Relaxed point defects in LaMoN3 (C2/c)

Each is one defect in a periodic cell, named by the atoms that it adds and removes. Nearby atoms may have rearranged, and its site needn't be the most stable one. Unless it was free, the lattice is the bulk crystal's, which may come from another functional.

N in place of one La atom (La11Mo12N37, charge -2), loosely relaxed in r2SCAN:
60
Lattice="0 -10.099 0 -8.8716 0 -6.0096 7.3223 -5.0495 -5.982" pbc="T T T"
N -0.528 -6.408 -11.027
N -0.939 -12.509 -10.76
La -2.039 -8.229 -10.495
N -2.03 -13.266 -10.446
Mo 0.117 -11.044 -10.422
N -3.152 -12.528 -10.208
N -3.539 -6.398 -9.956
N -0.854 -10.205 -9.027
N -4.115 -10.023 -8.949
N 1.221 -4.9 -8.91
N 4.038 -12.682 -8.174
N 3.826 -8.993 -8.107
N -1.317 -7.609 -8.053
N -1.552 -3.929 -7.827
La -3.003 -5.855 -7.708
Mo 4.657 -14.228 -7.528
La -2.855 -12.02 -7.522
La 2.399 -11.089 -7.488
Mo -5.198 -9.204 -7.537
La 2.426 -6.891 -7.498
Mo -6.18 -4.147 -7.478
Mo -0.727 -9.143 -7.432
Mo 0.166 -4.148 -7.45
N -4.438 -3.868 -6.954
N 0.996 -8.982 -6.89
N -4.524 -7.693 -6.93
N 0.769 -12.692 -6.805
N -7.266 -4.977 -6.077
N 3.605 -4.891 -6.072
N -5.156 -10.269 -5.957
N 5.673 -10.215 -5.962
N -1.826 -9.913 -6.007
N 0.385 -5.276 -5.908
N 2.977 -7.494 -5.15
N -2.517 -6.173 -5.158
N -2.306 -2.458 -5.099
N 2.949 -11.38 -5.04
Mo 4.692 -11.049 -4.571
La -3.907 -8.247 -4.563
Mo -0.808 -5.985 -4.558
La 1.464 -9.223 -4.465
Mo 3.687 -5.993 -4.515
La -3.969 -4.172 -4.545
Mo -6.201 -0.949 -4.489
Mo -1.704 -11.024 -4.447
La 1.362 -3.19 -4.432
N -5.469 -6.332 -3.951
N -0.202 -7.517 -3.904
N -5.479 -2.45 -3.863
N 0.002 -11.209 -3.834
N -2.887 -10.311 -3.086
N 2.636 -5.217 -3.04
N -0.679 -4.867 -3.001
N 1.936 -8.916 -2.06
N 2.014 -2.633 -2.071
Mo -1.775 -4.099 -1.575
La 0.375 -6.953 -1.502
La 0.492 -0.795 -1.278
N -0.947 -8.951 -1.163
N -1.189 -2.565 -0.948

N in place of one La atom (La11Mo12N37, charge -4), loosely relaxed in r2SCAN:
60
Lattice="0 -10.099 0 -8.8716 0 -6.0096 7.3223 -5.0495 -5.982" pbc="T T T"
N -0.373 -12.684 -10.914
N -0.481 -6.613 -10.947
Mo 0.242 -11.017 -10.43
La -2.105 -8.346 -10.447
N -3.548 -6.371 -9.986
N -3.714 -12.564 -9.888
N -4.087 -9.925 -8.975
N -0.874 -10.333 -8.928
N 1.208 -4.89 -8.893
N 3.914 -12.673 -8.193
N -1.443 -7.658 -8.11
N 3.818 -8.977 -8.023
N -1.546 -3.925 -7.956
La -3.035 -5.842 -7.723
Mo 4.538 -14.229 -7.57
La -2.839 -12.002 -7.585
Mo -5.22 -9.189 -7.557
La 2.361 -11.031 -7.462
Mo -0.773 -9.16 -7.453
La 2.382 -6.892 -7.466
Mo 0.152 -4.143 -7.452
Mo -6.197 -4.103 -7.449
N 0.957 -8.94 -6.902
N -4.602 -7.654 -6.929
N -4.447 -3.863 -6.903
N 0.745 -12.688 -6.798
N -7.284 -4.931 -6.087
N 3.536 -4.906 -6.086
N 5.67 -10.387 -5.989
N -5.233 -10.279 -6.014
N -1.841 -9.851 -5.957
N 0.343 -5.28 -5.913
N -7.939 -8.739 -5.394
N -2.508 -6.191 -5.169
N 2.93 -7.471 -5.103
N -2.255 -2.431 -5.14
N 2.79 -11.254 -5.012
La -3.976 -8.176 -4.564
Mo 4.556 -11.069 -4.496
La 1.356 -9.194 -4.465
Mo -0.817 -5.963 -4.525
Mo 3.656 -5.962 -4.503
La -3.86 -4.127 -4.514
Mo -6.201 -0.96 -4.474
Mo -1.744 -10.983 -4.438
La 1.317 -3.117 -4.375
N -5.318 -6.122 -3.921
N -0.06 -11.158 -3.76
N -0.211 -7.464 -3.82
N -5.368 -2.392 -3.845
N -2.998 -10.317 -3.112
N 2.644 -5.159 -3.039
N -0.748 -4.767 -3.039
N 1.935 -8.942 -2.115
N 1.965 -2.588 -2.014
Mo -1.778 -4.148 -1.506
La 0.412 -6.993 -1.356
N -1.073 -8.943 -1.246
La 0.479 -0.712 -1.109
N -1.148 -2.637 -0.854

N in place of one La atom (La11Mo12N37, charge +3, atomic moments summing to 0.6 μB), loosely relaxed in r2SCAN:
60
Lattice="0 -10.099 0 -8.8716 0 -6.0096 7.3223 -5.0495 -5.982" pbc="T T T"
N -2.246 -6.887 -11.158
N -0.327 -12.549 -11.122
N -1 -6.347 -10.989
La -2.03 -14.014 -10.48
Mo 0.241 -10.996 -10.496
N -3.173 -6.39 -10.297
N -3.786 -12.553 -9.901
N -0.913 -10.415 -8.956
N 1.105 -4.931 -8.998
N -4.188 -10.008 -8.853
N 4.11 -12.788 -8.126
N -1.607 -3.891 -8.067
N -1.029 -7.571 -7.979
N 4.003 -8.791 -7.93
Mo 4.675 -14.332 -7.496
La -3.026 -11.972 -7.469
La 2.589 -11.029 -7.453
Mo -5.306 -9.219 -7.508
Mo -0.685 -9.212 -7.465
La 2.144 -6.896 -7.478
La -2.925 -6.11 -7.544
Mo -6.025 -4.258 -7.517
Mo 0.113 -4.088 -7.505
N 1.06 -9.111 -6.965
N 0.813 -12.67 -6.945
N -4.336 -4.003 -6.894
N -4.56 -7.759 -6.843
N 6.391 -7.572 -6.229
N 5.532 -10.456 -6.148
N -7.15 -4.971 -6.127
N 3.509 -4.93 -6.05
N -5.494 -10.405 -5.993
N -1.76 -9.839 -5.939
N 0.288 -5.162 -5.931
N 2.982 -7.508 -5.183
N -2.526 -6.152 -5.09
N -2.344 -2.421 -5.145
N 2.84 -11.171 -5.006
Mo 3.748 -6.072 -4.612
Mo -1.701 -11.033 -4.456
Mo 4.556 -10.977 -4.461
La 1.289 -9.191 -4.524
La -4.001 -8.264 -4.472
Mo -0.828 -5.853 -4.487
La -3.894 -4.13 -4.489
La 1.545 -3.184 -4.521
Mo -6.435 -1.012 -4.486
N -0.186 -7.37 -3.882
N -5.383 -6.146 -3.893
N -5.649 -2.434 -3.914
N 0.009 -11.309 -3.846
N 2.884 -5.399 -3.058
N -2.868 -10.359 -3.049
N -0.71 -4.762 -2.864
N 1.894 -8.901 -2.142
N 2.172 -2.749 -2.138
La 0.418 -6.911 -1.504
La 0.686 -0.929 -1.543
Mo -1.687 -4.048 -1.35
N -0.919 -9.115 -0.939

N in place of one La atom (La11Mo12N37, charge +1, atomic moments summing to 0.7 μB), loosely relaxed in r2SCAN:
60
Lattice="0 -10.099 0 -8.8716 0 -6.0096 7.3223 -5.0495 -5.982" pbc="T T T"
N -2.226 -6.952 -11.16
N -0.359 -12.52 -11.09
N -0.971 -6.353 -11.025
La -2.005 -14.04 -10.469
Mo 0.243 -10.972 -10.455
N -3.195 -6.331 -10.371
N -3.765 -12.569 -9.903
N 1.067 -4.963 -8.994
N -0.804 -10.39 -8.947
N -4.238 -10.016 -8.87
N 4.099 -12.766 -8.115
N 3.975 -8.794 -7.95
N -1.607 -3.909 -8.039
N -1.01 -7.517 -7.933
La -2.92 -6.147 -7.568
Mo 4.658 -14.31 -7.486
La -2.991 -11.959 -7.49
La 2.529 -11.009 -7.48
Mo -5.318 -9.243 -7.486
Mo -0.679 -9.179 -7.489
La 2.108 -6.933 -7.461
Mo -6.029 -4.241 -7.511
Mo 0.117 -4.123 -7.487
N 0.833 -12.719 -6.931
N 1.055 -9.098 -6.893
N -4.337 -3.971 -6.898
N -4.555 -7.775 -6.841
N 6.371 -7.636 -6.269
N 5.528 -10.471 -6.133
N -7.134 -4.972 -6.139
N 3.458 -4.891 -6.069
N -5.466 -10.427 -5.989
N -1.813 -9.839 -5.991
N 0.3 -5.181 -5.897
N 3.023 -7.497 -5.194
N -2.348 -2.399 -5.155
N -2.516 -6.165 -5.103
N 2.839 -11.197 -5.022
Mo 3.769 -6.045 -4.619
Mo -1.706 -10.997 -4.489
Mo 4.558 -10.998 -4.476
La 1.355 -9.174 -4.492
La -3.982 -8.236 -4.479
Mo -0.823 -5.873 -4.467
La -3.877 -4.136 -4.502
La 1.575 -3.201 -4.524
Mo -6.446 -1.053 -4.49
N 0.007 -11.27 -3.884
N -5.339 -6.149 -3.919
N -5.658 -2.478 -3.91
N -0.183 -7.388 -3.846
N -2.848 -10.32 -3.063
N 2.892 -5.368 -3.064
N -0.712 -4.757 -2.876
N 1.872 -8.915 -2.093
N 2.134 -2.738 -2.145
La 0.416 -6.886 -1.457
La 0.62 -0.943 -1.547
Mo -1.7 -4.045 -1.344
N -0.938 -9.082 -0.913

N in place of one La atom (La11Mo12N37, charge -1, atomic moments summing to 0.8 μB), loosely relaxed in r2SCAN:
60
Lattice="0 -10.099 0 -8.8716 0 -6.0096 7.3223 -5.0495 -5.982" pbc="T T T"
N -0.541 -6.388 -11.016
N -0.953 -12.55 -10.87
N -2.024 -13.283 -10.473
La -2.039 -8.231 -10.493
Mo 0.097 -11.058 -10.427
N -3.124 -12.572 -10.138
N -3.527 -6.387 -9.968
N -0.845 -10.227 -9.037
N -4.115 -10.028 -8.983
N 1.229 -4.877 -8.917
N 4.049 -12.67 -8.174
N 3.823 -8.991 -8.096
N -1.315 -7.624 -8.042
N -1.551 -3.905 -7.873
La -2.992 -5.857 -7.711
Mo 4.653 -14.219 -7.521
La -2.856 -12.025 -7.474
La 2.403 -11.099 -7.49
Mo -5.208 -9.206 -7.54
La 2.417 -6.877 -7.495
Mo -6.166 -4.146 -7.473
Mo 0.165 -4.133 -7.462
Mo -0.724 -9.155 -7.424
N 0.997 -8.987 -6.893
N -4.54 -7.694 -6.937
N -4.431 -3.869 -6.944
N 0.764 -12.683 -6.803
N 3.594 -4.876 -6.066
N -5.168 -10.265 -5.974
N -1.821 -9.908 -5.999
N -7.257 -4.97 -6.031
N 5.661 -10.225 -5.945
N 0.363 -5.265 -5.923
N -2.531 -6.164 -5.158
N 2.981 -7.484 -5.144
N -2.304 -2.457 -5.078
N 2.987 -11.381 -5.043
Mo 4.712 -11.063 -4.561
La -3.893 -8.251 -4.569
Mo -0.819 -5.978 -4.565
La 1.468 -9.214 -4.466
Mo 3.693 -5.984 -4.515
La -3.981 -4.165 -4.534
Mo -6.208 -0.941 -4.483
Mo -1.697 -11.019 -4.433
La 1.363 -3.199 -4.422
N -5.502 -6.332 -3.951
N -0.215 -7.516 -3.925
N -5.495 -2.443 -3.86
N 0.014 -11.207 -3.837
N -2.876 -10.304 -3.075
N 2.649 -5.214 -3.021
N -0.681 -4.858 -3.008
N 1.933 -8.921 -2.065
N 2.036 -2.633 -2.063
Mo -1.778 -4.111 -1.581
La 0.366 -6.968 -1.533
La 0.483 -0.799 -1.286
N -0.953 -8.942 -1.128
N -1.188 -2.58 -0.959

N in place of one La atom (La11Mo12N37, charge -3, atomic moments summing to 0.7 μB), loosely relaxed in r2SCAN:
60
Lattice="0 -10.099 0 -8.8716 0 -6.0096 7.3223 -5.0495 -5.982" pbc="T T T"
N -0.657 -13.792 -11.324
N -0.487 -6.596 -10.97
N -0.43 -12.692 -10.899
La -2.118 -8.317 -10.455
Mo 0.217 -11.007 -10.412
N -3.544 -6.351 -9.984
N -3.705 -12.561 -9.888
N -0.894 -10.303 -8.957
N -4.115 -9.928 -8.974
N 1.207 -4.9 -8.904
N 3.914 -12.692 -8.223
N -1.404 -7.644 -8.081
N 3.817 -8.993 -8.032
N -1.548 -3.915 -7.962
La -3.035 -5.833 -7.717
La -2.872 -12.006 -7.581
Mo 4.553 -14.22 -7.546
La 2.373 -11.045 -7.456
Mo -5.232 -9.187 -7.549
La 2.39 -6.885 -7.463
Mo 0.15 -4.141 -7.462
Mo -0.768 -9.156 -7.438
Mo -6.2 -4.103 -7.439
N 0.961 -8.953 -6.9
N -4.591 -7.661 -6.928
N -4.448 -3.86 -6.899
N 0.746 -12.685 -6.817
N -7.306 -4.92 -6.069
N 3.528 -4.874 -6.067
N 5.674 -10.384 -5.993
N -5.223 -10.27 -5.996
N -1.844 -9.835 -5.945
N 0.34 -5.272 -5.918
N -2.517 -6.182 -5.166
N 2.952 -7.466 -5.108
N -2.246 -2.434 -5.131
N 2.8 -11.266 -5.032
La -3.899 -8.222 -4.596
Mo 4.562 -11.071 -4.499
La 1.396 -9.195 -4.461
Mo -0.819 -5.965 -4.537
Mo 3.658 -5.954 -4.496
La -3.859 -4.115 -4.516
Mo -6.2 -0.977 -4.475
Mo -1.72 -10.992 -4.43
La 1.341 -3.129 -4.391
N -5.378 -6.149 -3.967
N -0.214 -7.479 -3.852
N -0.035 -11.165 -3.767
N -5.39 -2.418 -3.835
N -2.947 -10.331 -3.081
N 2.635 -5.18 -3.011
N -0.727 -4.813 -3.017
N 1.917 -8.928 -2.093
N 1.974 -2.592 -2.02
Mo -1.78 -4.155 -1.511
La 0.409 -6.943 -1.446
N -1.067 -8.899 -1.179
La 0.45 -0.737 -1.15
N -1.161 -2.637 -0.861

N in place of one Mo atom (La12Mo11N37, charge +1, atomic moments summing to 1.4 μB), loosely relaxed in r2SCAN:
60
Lattice="0 -10.099 0 -8.8716 0 -6.0096 7.3223 -5.0495 -5.982" pbc="T T T"
N -0.616 -6.151 -11.09
N -0.382 -12.071 -10.705
La -1.839 -8.339 -10.581
La -2.038 -14.216 -10.486
N -3.663 -12.54 -9.877
N 0.183 -11.257 -9.853
N -3.438 -6.136 -9.915
N 1.482 -11.278 -9.744
N -0.666 -10.441 -9.162
N -4.107 -9.898 -8.954
N 1.244 -4.791 -9.027
N 4.055 -12.728 -8.161
N -1.344 -7.855 -8.15
N 3.822 -8.971 -8.076
N -1.584 -3.918 -8.09
Mo -6.115 -4.08 -7.622
Mo 4.706 -14.229 -7.483
Mo -0.663 -9.341 -7.51
Mo -5.233 -9.193 -7.517
La 2.455 -6.902 -7.494
La -2.93 -6.057 -7.492
Mo 0.137 -4.133 -7.542
La -3.121 -12.048 -7.449
La 2.533 -11.071 -7.38
N 0.769 -12.716 -6.885
N 0.999 -9.009 -6.915
N -4.424 -4.032 -6.886
N -4.619 -7.685 -6.829
N -7.467 -4.498 -6.381
N -1.814 -10.039 -6.086
N 3.589 -4.843 -6.053
N -5.091 -10.337 -5.985
N 5.654 -10.346 -6.018
N 0.198 -5.276 -6.013
N 3.093 -7.479 -5.137
N 2.87 -11.214 -5.019
N -2.616 -6.205 -4.998
N -2.401 -2.521 -5.047
Mo -1.723 -11.084 -4.489
Mo 4.602 -11.003 -4.488
La 1.44 -9.129 -4.466
La -3.986 -8.321 -4.489
Mo -0.868 -5.955 -4.506
Mo 3.717 -5.95 -4.494
La -4.128 -4.188 -4.496
La 1.37 -3.207 -4.53
Mo -6.22 -0.912 -4.539
N 0 -11.279 -3.929
N -5.669 -2.445 -3.859
N -0.208 -7.455 -3.839
N 2.539 -5.257 -3.102
N -2.785 -10.306 -3.03
N -0.665 -4.82 -2.995
N 2.286 -2.486 -2.238
N 1.914 -8.924 -2.034
La 0.51 -6.776 -1.523
Mo -1.775 -4.126 -1.54
La 0.503 -0.948 -1.525
N -0.896 -8.925 -0.922
N -1.149 -2.612 -0.876

N in place of one Mo atom (La12Mo11N37, charge +3), loosely relaxed in r2SCAN:
60
Lattice="0 -10.099 0 -8.8716 0 -6.0096 7.3223 -5.0495 -5.982" pbc="T T T"
N -0.617 -6.082 -11.066
N -0.511 -10.481 -10.741
N 0.499 -12.604 -10.514
La -2.143 -8.063 -10.519
La -2.055 -14.189 -10.446
N -3.452 -6.043 -9.905
N -3.648 -12.469 -9.842
N -0.668 -10.03 -9.53
N -4.152 -9.834 -8.963
N 1.195 -4.893 -8.897
N -1.601 -3.854 -8.058
N 3.806 -8.97 -8.046
N -1.426 -7.755 -7.971
Mo -0.682 -9.297 -7.653
Mo 4.687 -14.282 -7.484
Mo -5.254 -9.135 -7.497
La 2.347 -6.878 -7.472
La -3.061 -5.894 -7.476
Mo 0.123 -4.107 -7.487
La -3.22 -11.986 -7.412
La 2.582 -11.122 -7.392
Mo -6.266 -4.166 -7.369
N 0.985 -9.038 -7.029
N 0.827 -12.685 -6.911
N -4.571 -7.655 -6.817
N -4.554 -3.97 -6.817
N -1.724 -10.097 -6.107
N -5.066 -10.316 -6.008
N 5.658 -10.289 -5.997
N 3.54 -4.821 -6.019
N 0.273 -5.222 -5.944
N -7.41 -4.754 -5.776
N 2.886 -11.201 -5.07
N 3.099 -7.456 -5.072
N -2.262 -2.619 -5.094
N -2.602 -6.068 -5.029
La -3.297 -8.414 -4.728
Mo -1.573 -11.18 -4.524
Mo 4.609 -10.949 -4.49
La 1.423 -9.136 -4.514
Mo -0.859 -5.885 -4.519
La 1.508 -3.212 -4.484
Mo -6.206 -0.858 -4.517
Mo 3.668 -5.91 -4.445
La -3.98 -4.027 -4.433
N -5.79 -7.24 -4.24
N 0.134 -11.326 -3.949
N -0.349 -7.493 -3.928
N -5.618 -2.388 -3.878
N -2.565 -10.365 -3.046
N 2.581 -5.261 -2.945
N -0.649 -4.852 -2.941
N -3.259 -7.769 -2.276
N 1.877 -8.871 -2.029
N 2.11 -2.64 -2.037
La 0.336 -6.895 -1.596
Mo -1.782 -4.094 -1.523
La 0.468 -0.888 -1.513
N -0.944 -8.902 -0.868
N -1.191 -2.558 -0.881

N in place of one Mo atom (La12Mo11N37, charge -1), loosely relaxed in r2SCAN:
60
Lattice="0 -10.099 0 -8.8716 0 -6.0096 7.3223 -5.0495 -5.982" pbc="T T T"
N -0.602 -6.106 -11.085
N -0.204 -12.466 -11.011
La -2.147 -14.269 -10.523
La -1.514 -8.478 -10.52
N -3.65 -12.484 -9.904
N 1.559 -7.549 -9.871
N -3.512 -6.097 -9.92
N -4.265 -9.872 -9.004
N 1.286 -4.845 -8.969
N -0.967 -10.308 -8.643
N 3.95 -12.729 -8.164
N 3.792 -8.987 -8.069
N -1.292 -7.608 -8.149
N -1.557 -3.916 -8.143
Mo -6.14 -4.033 -7.552
La -2.95 -11.928 -7.513
La 2.257 -10.97 -7.519
Mo -5.265 -9.197 -7.481
La -2.992 -6.008 -7.53
Mo 0.141 -4.163 -7.537
Mo 4.622 -14.199 -7.441
La 2.323 -6.975 -7.444
Mo -0.794 -9.13 -7.33
N 0.757 -12.74 -6.899
N -4.368 -3.913 -6.942
N 1.017 -8.981 -6.798
N -4.591 -7.696 -6.823
N -7.276 -4.609 -6.266
N -5.069 -10.353 -5.961
N 5.778 -10.328 -5.967
N 0.237 -5.262 -5.98
N 3.526 -4.763 -5.972
N -1.941 -9.828 -5.849
N 2.888 -11.191 -5.183
N 3.043 -7.455 -5.13
N -2.353 -2.478 -5.116
N -2.593 -6.141 -5.028
Mo 4.596 -10.971 -4.55
La -3.689 -8.368 -4.569
N -6.591 -6.909 -4.553
La -4.052 -4.067 -4.582
Mo -0.853 -5.905 -4.494
Mo 3.643 -5.922 -4.458
La 1.465 -3.162 -4.535
Mo -6.215 -0.904 -4.526
Mo -1.708 -11.061 -4.435
La 1.5 -9.14 -4.423
N -5.613 -6.429 -4.096
N 0.034 -11.234 -3.946
N -0.219 -7.421 -3.846
N -2.745 -10.339 -2.965
N 2.499 -5.251 -3.041
N -0.692 -4.786 -2.961
N 2.16 -2.465 -2.253
N 1.88 -8.898 -1.959
La 0.536 -6.691 -1.525
Mo -1.803 -4.109 -1.492
La 0.451 -0.954 -1.515
N -0.986 -8.852 -0.908
N -1.196 -2.593 -0.849

N in place of one Mo atom (La12Mo11N37, charge -3), loosely relaxed in r2SCAN:
60
Lattice="0 -10.099 0 -8.8716 0 -6.0096 7.3223 -5.0495 -5.982" pbc="T T T"
N -0.596 -6.209 -11.06
N -0.214 -12.186 -11.002
La -1.839 -14.017 -10.532
N 0.523 -11.238 -10.499
La -0.999 -9.092 -10.39
N -3.488 -5.78 -9.974
N -3.564 -12.442 -9.893
N -4.36 -9.9 -8.998
N 1.277 -5.013 -8.943
N -0.845 -10.476 -8.296
N -1.323 -7.75 -8.172
N 3.942 -12.654 -8.123
N 3.714 -9.141 -8.102
N -1.526 -3.986 -8.088
Mo -6.089 -3.949 -7.695
La 2.011 -10.976 -7.632
La -2.976 -6.081 -7.647
Mo -5.309 -9.254 -7.451
La 2.521 -7.019 -7.453
Mo 0.169 -4.287 -7.508
Mo 4.622 -14.13 -7.439
La -2.985 -11.942 -7.45
Mo -0.806 -9.116 -7.14
N -4.355 -3.918 -6.979
N 0.794 -12.869 -6.872
N -4.637 -7.719 -6.875
N 1.004 -8.907 -6.683
N -7.328 -4.52 -6.531
N 3.424 -4.721 -6.078
N -5.107 -10.412 -5.928
N 5.82 -10.24 -5.912
N 0.263 -5.349 -5.947
N -2.061 -9.746 -5.751
N 2.918 -11.218 -5.233
N 3.17 -7.412 -5.124
N -2.553 -6.264 -5.099
N -2.378 -2.424 -5.058
Mo 4.609 -10.967 -4.571
La -4.008 -4.23 -4.611
La 1.39 -3.132 -4.562
La -3.958 -8.33 -4.501
Mo -0.84 -6.002 -4.487
Mo 3.693 -5.794 -4.539
Mo -6.23 -1.065 -4.512
Mo -1.763 -10.99 -4.371
La 1.65 -9.149 -4.373
N -5.568 -6.375 -4.083
N 0.006 -11.149 -3.934
N -5.806 -2.716 -3.935
N -0.146 -7.477 -3.82
N 2.493 -5.137 -3.171
N -0.754 -4.821 -2.995
N -2.847 -10.296 -2.936
N 2.248 -2.345 -2.329
N 1.832 -8.964 -1.914
La 0.613 -6.687 -1.458
Mo -1.872 -4.145 -1.536
La 0.41 -1.026 -1.462
N -1.474 -2.495 -1.166
N -0.973 -8.838 -0.89

N in place of one Mo atom (La12Mo11N37, charge +2, atomic moments summing to 0.7 μB), loosely relaxed in r2SCAN:
60
Lattice="0 -10.099 0 -8.8716 0 -6.0096 7.3223 -5.0495 -5.982" pbc="T T T"
N -0.605 -6.073 -11.076
N -0.598 -10.525 -10.765
La -2.095 -8.093 -10.524
La -2.002 -14.164 -10.442
N 0.59 -12.454 -10.447
N -3.647 -12.48 -9.861
N -3.437 -6.036 -9.918
N -0.674 -10.044 -9.516
N -4.173 -9.844 -8.968
N 1.197 -4.868 -8.908
N 3.792 -8.974 -8.078
N -1.591 -3.848 -8.054
N -1.396 -7.752 -8.028
Mo -0.669 -9.31 -7.692
Mo 4.686 -14.276 -7.474
Mo -5.257 -9.135 -7.499
La 2.345 -6.902 -7.471
La -3.021 -5.913 -7.489
Mo 0.131 -4.11 -7.478
La -3.225 -11.992 -7.414
La 2.547 -11.111 -7.395
Mo -6.261 -4.199 -7.35
N 1 -9.049 -7.004
N 0.827 -12.699 -6.876
N -4.557 -7.655 -6.841
N -4.522 -3.984 -6.843
N -1.733 -10.114 -6.13
N -5.047 -10.3 -5.996
N 5.616 -10.294 -6.024
N 3.525 -4.837 -6.025
N 0.265 -5.245 -5.948
N -7.349 -4.808 -5.788
N 2.872 -11.21 -5.061
N 3.104 -7.469 -5.066
N -2.333 -2.614 -5.079
N -2.597 -6.084 -5.029
La -3.346 -8.414 -4.706
Mo -1.598 -11.185 -4.541
Mo 4.598 -10.957 -4.496
La 1.4 -9.136 -4.52
Mo -0.857 -5.894 -4.508
La -4.068 -4.093 -4.461
La 1.523 -3.222 -4.457
Mo -6.198 -0.841 -4.522
Mo 3.679 -5.918 -4.445
N -5.691 -7.057 -4.177
N 0.111 -11.348 -3.955
N -0.343 -7.494 -3.907
N -5.61 -2.37 -3.88
N -2.563 -10.345 -3.049
N 2.579 -5.278 -2.95
N -0.647 -4.845 -2.943
N -3.266 -7.764 -2.256
N 1.872 -8.869 -2.019
N 2.089 -2.656 -2
La 0.354 -6.86 -1.579
Mo -1.8 -4.089 -1.54
La 0.449 -0.892 -1.524
N -0.947 -8.889 -0.855
N -1.214 -2.555 -0.886

N in place of one Mo atom (La12Mo11N37, charge +4, atomic moments summing to 0.7 μB), loosely relaxed in r2SCAN:
60
Lattice="0 -10.099 0 -8.8716 0 -6.0096 7.3223 -5.0495 -5.982" pbc="T T T"
N -0.639 -6.142 -11.055
N -0.416 -10.276 -10.672
N 0.482 -12.558 -10.522
La -2.299 -8.029 -10.501
La -2.021 -14.208 -10.429
N -3.457 -6.003 -9.898
N -3.615 -12.479 -9.848
N -0.663 -10.044 -9.486
N -4.152 -9.837 -8.982
N 1.15 -4.88 -8.946
N 3.809 -8.976 -8.031
N -1.619 -3.852 -8.046
N -1.378 -7.721 -7.922
Mo -0.689 -9.266 -7.551
Mo 4.687 -14.305 -7.479
Mo -5.256 -9.147 -7.499
La 2.325 -6.874 -7.472
La -3.063 -5.898 -7.463
Mo 0.111 -4.098 -7.505
La -3.239 -11.997 -7.417
La 2.591 -11.135 -7.401
Mo -6.242 -4.161 -7.426
N 0.984 -9.021 -6.971
N 0.809 -12.668 -6.938
N -4.563 -7.678 -6.808
N -4.554 -3.982 -6.823
N -1.747 -10.059 -6.074
N -5.102 -10.352 -6.029
N 5.68 -10.298 -5.996
N 0.275 -5.22 -5.968
N 3.51 -4.823 -6.039
N -7.419 -4.765 -5.789
N 2.9 -11.228 -5.084
N 3.157 -7.463 -5.067
N -2.222 -2.609 -5.104
N -2.604 -6.064 -5.036
La -3.307 -8.406 -4.719
Mo -1.568 -11.172 -4.501
Mo 4.621 -10.972 -4.5
La 1.475 -9.151 -4.487
Mo -0.855 -5.894 -4.549
Mo 3.67 -5.894 -4.463
La 1.487 -3.209 -4.516
Mo -6.226 -0.9 -4.527
La -3.932 -4.006 -4.42
N -5.808 -7.177 -4.277
N -0.344 -7.506 -3.961
N 0.139 -11.308 -3.938
N -5.633 -2.424 -3.861
N -2.601 -10.382 -3.043
N 2.57 -5.248 -2.975
N -0.662 -4.872 -2.962
N -3.204 -7.762 -2.26
N 2.175 -2.623 -2.079
N 1.874 -8.871 -2.021
La 0.228 -6.967 -1.639
Mo -1.775 -4.11 -1.531
La 0.495 -0.913 -1.496
N -0.939 -8.969 -0.858
N -1.176 -2.581 -0.875

N in place of one Mo atom (La12Mo11N37, charge -2, atomic moments summing to 0.7 μB), loosely relaxed in r2SCAN:
60
Lattice="0 -10.099 0 -8.8716 0 -6.0096 7.3223 -5.0495 -5.982" pbc="T T T"
N -0.6 -6.142 -11.091
La -1.994 -14.154 -10.516
La -1.458 -8.539 -10.544
N -3.493 -5.986 -9.951
N -3.666 -12.512 -9.897
N 1.558 -7.588 -9.882
N -4.283 -9.906 -9.004
N 1.269 -4.908 -8.937
N -0.98 -10.341 -8.58
N -1.313 -7.623 -8.168
N 3.964 -12.693 -8.13
N 3.781 -9.015 -8.063
N -1.554 -3.931 -8.1
La 2.153 -10.991 -7.602
La -2.999 -6.006 -7.566
Mo -6.135 -3.992 -7.582
La -2.971 -11.925 -7.481
Mo -5.276 -9.222 -7.485
Mo 0.145 -4.195 -7.51
Mo 4.626 -14.17 -7.427
La 2.347 -6.978 -7.44
Mo -0.817 -9.122 -7.308
N 0.754 -12.771 -6.867
N -4.596 -7.708 -6.871
N -4.377 -3.903 -6.938
N 0.994 -8.966 -6.788
N -7.297 -4.548 -6.316
N 0.256 -5.284 -5.952
N 3.468 -4.741 -6.008
N -5.076 -10.361 -5.949
N 5.808 -10.353 -5.946
N -1.978 -9.805 -5.84
N 2.894 -11.2 -5.213
N -7.407 -7.506 -5.077
N 3.082 -7.434 -5.125
N -2.567 -6.175 -5.052
N -2.382 -2.454 -5.081
Mo 4.592 -10.999 -4.557
N -6.664 -6.628 -4.617
La -4.074 -4.143 -4.588
La -3.801 -8.342 -4.537
Mo -0.841 -5.938 -4.475
Mo 3.668 -5.873 -4.486
La 1.47 -3.144 -4.541
Mo -6.221 -0.939 -4.522
Mo -1.737 -11.029 -4.421
La 1.538 -9.148 -4.433
N -5.534 -6.468 -4.078
N 0.014 -11.217 -3.951
N -0.189 -7.444 -3.83
N 2.518 -5.209 -3.063
N -2.765 -10.327 -2.937
N -0.704 -4.805 -2.95
N 2.187 -2.416 -2.271
N 1.87 -8.932 -1.972
La 0.585 -6.699 -1.468
Mo -1.815 -4.149 -1.482
La 0.414 -0.958 -1.518
N -0.976 -8.854 -0.893
N -1.205 -2.626 -0.857
